Relaxed surfaces of LiGaSe2 (P41212)

Miller indices refer to the conventional cell with roughly a = 6.8 Å, c = 8.5 Å. A slab's termination, or an adsorbate's site, needn't be the most stable one. Unless it was free, the lattice is the bulk crystal's, which may come from another functional.

A (100) slab (8 Ga, 8 Li and 16 Se atoms), relaxed in r2SCAN+rVV10:
32
Lattice="6.7251 0 0 0 8.4566 0 0 0 25.1693" pbc="T T F"
Se 4.809 2.22 7.122
Se 4.662 6.26 7.414
Se 1.202 4.236 7.69
Ga 2.401 6.21 7.852
Se 1.347 8.316 7.94
Li 2.611 2.132 8.131
Li 5.48 0.111 8.205
Ga 5.48 4.119 8.195
Li 1.225 4.258 10.285
Ga 1.251 0.016 10.359
Se 5.486 4.208 10.675
Se 5.612 0.081 10.796
Se 2.301 2.083 10.972
Se 2.153 6.441 11.226
Ga 4.688 2.147 11.504
Li 4.667 6.378 11.648
Li 2.058 2.149 13.521
Ga 2.037 6.375 13.665
Se 4.572 2.213 13.944
Se 4.424 6.312 14.197
Se 1.114 4.309 14.374
Se 1.239 8.436 14.495
Ga 5.474 4.245 14.81
Li 5.501 0.03 14.884
Li 1.245 4.339 16.964
Li 4.114 6.361 17.039
Ga 1.245 8.347 16.974
Se 5.378 4.088 17.229
Ga 4.324 1.982 17.318
Se 5.523 0.008 17.479
Se 2.063 2.031 17.755
Se 1.916 6.448 18.047

A (001) slab (8 Ga, 8 Li and 16 Se atoms), relaxed in r2SCAN+rVV10:
32
Lattice="6.7251 0 0 0 6.7251 0 0 0 29.0143" pbc="T T F"
Se 5.576 1.562 6.778
Li 5.43 5.771 7.129
Se 1.34 5.414 7.185
Ga 0.823 0.95 7.682
Li 4.735 2.201 9.051
Se 2.186 2.054 9.224
Ga 2.124 4.509 9.241
Se 4.552 4.77 9.292
Se 1.191 5.295 11.284
Ga 5.504 5.588 11.321
Li 1.246 1.121 11.393
Se 5.423 1.297 11.374
Ga 4.619 2.226 13.419
Se 4.685 4.657 13.355
Li 2.15 4.474 13.471
Se 2.208 1.931 13.56
Se 5.571 1.432 15.454
Li 5.513 5.614 15.543
Ga 1.257 1.136 15.596
Se 1.323 5.431 15.659
Se 2.061 2.066 17.64
Li 4.609 2.241 17.621
Ga 2.141 4.5 17.694
Se 4.553 4.793 17.73
Se 1.189 5.317 19.723
Se 5.549 1.308 19.79
Ga 5.486 5.578 19.773
Li 1.373 1.162 19.963
Ga 4.186 2.413 21.332
Se 4.702 4.674 21.83
Li 2.067 4.317 21.886
Se 2.213 1.801 22.236

A (502) slab (32 Ga, 32 Li and 64 Se atoms), relaxed in r2SCAN+rVV10 with the first 50 atoms held:
128
Lattice="6.7251 0 0 0 44.3708 0 0 0 27.197" pbc="T T F"
Li 4.533 21.497 11.208
Li 5.555 32.59 11.208
Ga 1.184 5.661 12.17
Li 2.192 16.758 12.157
Se 4.737 16.811 12.246
Se 5.35 27.756 12.199
Li 1.17 27.851 12.157
Ga 2.178 38.939 12.17
Se 2.123 25.514 12.271
Se 1.24 36.755 12.318
Se 4.602 38.807 12.328
Se 1.988 3.436 12.447
Se 5.486 5.677 12.375
Se 1.375 14.381 12.4
Li 4.533 3.341 12.49
Li 5.555 14.434 12.49
Ga 4.547 25.53 12.477
Ga 5.541 36.623 12.477
Li 1.17 9.695 13.439
Li 2.192 42.973 13.439
Se 5.35 9.6 13.481
Ga 2.178 20.783 13.452
Ga 1.184 31.876 13.452
Se 4.737 43.026 13.528
Se 2.123 7.358 13.553
Se 1.24 18.599 13.6
Se 4.602 20.651 13.61
Se 1.988 29.651 13.729
Se 5.486 31.892 13.657
Se 1.375 40.595 13.682
Ga 4.547 7.374 13.758
Ga 5.541 18.467 13.758
Li 4.533 29.556 13.771
Li 5.555 40.648 13.771
Ga 2.178 2.627 14.734
Ga 1.184 13.72 14.734
Li 2.192 24.817 14.72
Li 1.17 35.909 14.72
Se 4.737 24.87 14.81
Se 2.123 33.573 14.835
Se 5.35 35.814 14.763
Se 1.24 0.443 14.882
Se 4.602 2.495 14.892
Se 5.486 13.736 14.939
Ga 5.541 0.311 15.04
Se 1.988 11.495 15.011
Se 1.375 22.439 14.964
Ga 4.547 33.589 15.04
Li 4.533 11.4 15.053
Li 5.555 22.492 15.053
Se 4.829 0.93 6.909
Se 1.615 42.4 7.224
Li 5.982 43.168 7.443
Li 2.601 0.224 7.69
Se 4.841 27.041 8.138
Se 1.255 2.454 8.332
Se 4.693 4.576 8.548
Se 1.583 24.182 8.519
Ga 5.479 2.251 8.635
Li 5.947 24.933 8.775
Li 2.573 26.412 8.861
Ga 2.458 4.291 8.988
Se 4.915 8.89 9.405
Ga 1.304 41.931 9.457
Se 1.272 28.574 9.651
Se 1.42 6.272 9.846
Ga 5.487 28.417 9.819
Se 4.694 30.715 9.756
Se 5.533 42.034 9.766
Li 5.532 6.516 9.931
Li 2.557 8.556 9.895
Se 1.874 39.63 9.895
Li 4.392 39.801 9.93
Ga 2.454 30.458 10.219
Li 1.16 1.554 10.771
Ga 1.289 23.769 10.759
Se 4.906 35.016 10.903
Se 5.371 1.554 10.982
Se 1.227 10.533 10.97
Se 4.639 12.612 10.954
Se 2.135 43.643 11.006
Ga 5.429 10.295 11.117
Se 5.534 23.83 11.147
Se 1.434 32.398 11.122
Ga 4.537 43.675 11.124
Se 1.933 21.468 11.181
Li 2.505 34.922 11.161
Ga 2.393 12.459 11.45
Ga 4.329 15.848 14.719
Ga 2.446 28.419 15.666
Li 4.087 37.771 15.845
Se 2.313 15.397 15.933
Ga 1.252 39.74 15.935
Li 2.155 6.632 15.981
Se 5.297 17.586 15.998
Li 1.155 17.767 16.008
Se 4.737 6.711 16.135
Se 1.396 4.288 16.278
Se 4.663 28.761 16.279
Se 5.474 39.83 16.305
Li 5.597 4.221 16.392
Ga 5.459 26.499 16.359
Se 1.223 26.6 16.405
Se 1.778 37.583 16.528
Li 3.999 19.701 16.598
Ga 4.258 41.718 16.811
Ga 2.459 10.288 16.972
Ga 1.221 21.523 17.201
Se 5.308 43.786 17.297
Li 1.193 43.956 17.301
Se 2.042 41.539 17.41
Se 4.679 10.64 17.552
Se 5.457 21.594 17.561
Ga 5.456 8.369 17.653
Se 1.228 8.46 17.657
Se 1.861 19.396 17.729
Ga 4.285 23.502 18.107
Li 4.081 1.343 18.35
Ga 1.265 3.356 18.521
Li 0.953 25.385 18.634
Se 5.135 25.647 18.607
Se 2.078 23.209 18.77
Se 5.487 3.461 18.895
Se 1.783 1.225 19.115
Ga 4.305 5.363 19.41
Li 0.966 7.254 19.911
Se 5.149 7.525 19.894
Se 2.096 5.088 20.061

A (201) slab (16 Ga, 16 Li and 32 Se atoms), relaxed in r2SCAN+rVV10 with the first 24 atoms held:
64
Lattice="6.7251 0 0 0 18.2012 0 0 0 27.495" pbc="T T F"
Se 1.24 9.883 11.724
Ga 2.178 12.072 11.73
Ga 5.541 9.74 11.872
Se 4.602 11.929 11.878
Ga 1.184 4.936 12.511
Se 1.988 2.696 12.631
Li 4.533 2.599 12.666
Se 5.486 4.937 12.717
Li 2.192 16.006 13.279
Se 1.375 13.617 13.354
Li 5.555 13.664 13.447
Se 4.737 16.053 13.372
Se 2.123 6.531 14.01
Se 5.35 8.772 14.096
Li 1.17 8.87 14.06
Ga 4.547 6.533 14.216
Se 1.24 17.741 14.848
Ga 2.178 1.729 14.854
Se 4.602 1.586 15.003
Ga 5.541 17.598 14.997
Ga 1.184 12.794 15.635
Li 4.533 10.457 15.791
Se 1.988 10.555 15.755
Se 5.486 12.796 15.841
Se 4.839 0.597 6.924
Se 1.599 15.898 7.054
Li 5.951 16.626 7.315
Li 2.539 18.132 7.483
Se 1.25 2.021 8.481
Ga 5.472 1.825 8.725
Se 4.684 4.125 8.849
Ga 2.439 3.837 9.244
Ga 1.281 15.287 9.244
Se 1.832 12.955 9.541
Li 4.368 13.066 9.57
Se 5.504 15.319 9.562
Se 4.87 8.406 10.103
Se 1.411 5.728 10.245
Li 5.502 6.045 10.352
Li 2.484 8.136 10.376
Li 1.156 0.959 10.825
Se 2.096 16.848 10.945
Se 5.361 0.92 11.031
Ga 4.494 16.902 10.961
Li 2.139 5.677 16.37
Se 1.42 3.287 16.495
Ga 4.299 14.67 16.548
Li 5.629 3.276 16.599
Se 4.717 5.709 16.572
Li 1.21 16.778 17.209
Se 2.117 14.286 17.271
Se 5.328 16.629 17.254
Ga 2.438 9.238 17.63
Li 3.988 0.544 17.806
Se 1.223 7.347 18.193
Ga 5.46 7.269 18.185
Se 4.659 9.526 18.263
Ga 1.244 2.216 18.677
Se 1.931 0.071 19.037
Se 5.49 2.251 19.045
Ga 4.326 4.149 19.664
Se 2.118 3.815 20.315
Li 0.982 5.988 20.33
Se 5.166 6.241 20.364
